Relaxed surfaces of Ta2Se (P4/nmm)

Miller indices refer to the conventional cell with roughly a = 3.4 Å, c = 9.8 Å. A slab's termination, or an adsorbate's site, needn't be the most stable one. Unless it was free, the lattice is the bulk crystal's, which may come from another functional.

A (001) slab (2 Se and 4 Ta atoms), relaxed in r2SCAN+rVV10:
6
Lattice="3.3666 0 0 0 3.3666 0 0 0 22.099" pbc="T T F"
Se 0.842 0.842 7.44
Ta 2.525 2.525 8.669
Ta 0.842 0.842 10.287
Ta 2.525 2.525 11.812
Ta 0.842 0.842 13.43
Se 2.525 2.525 14.659
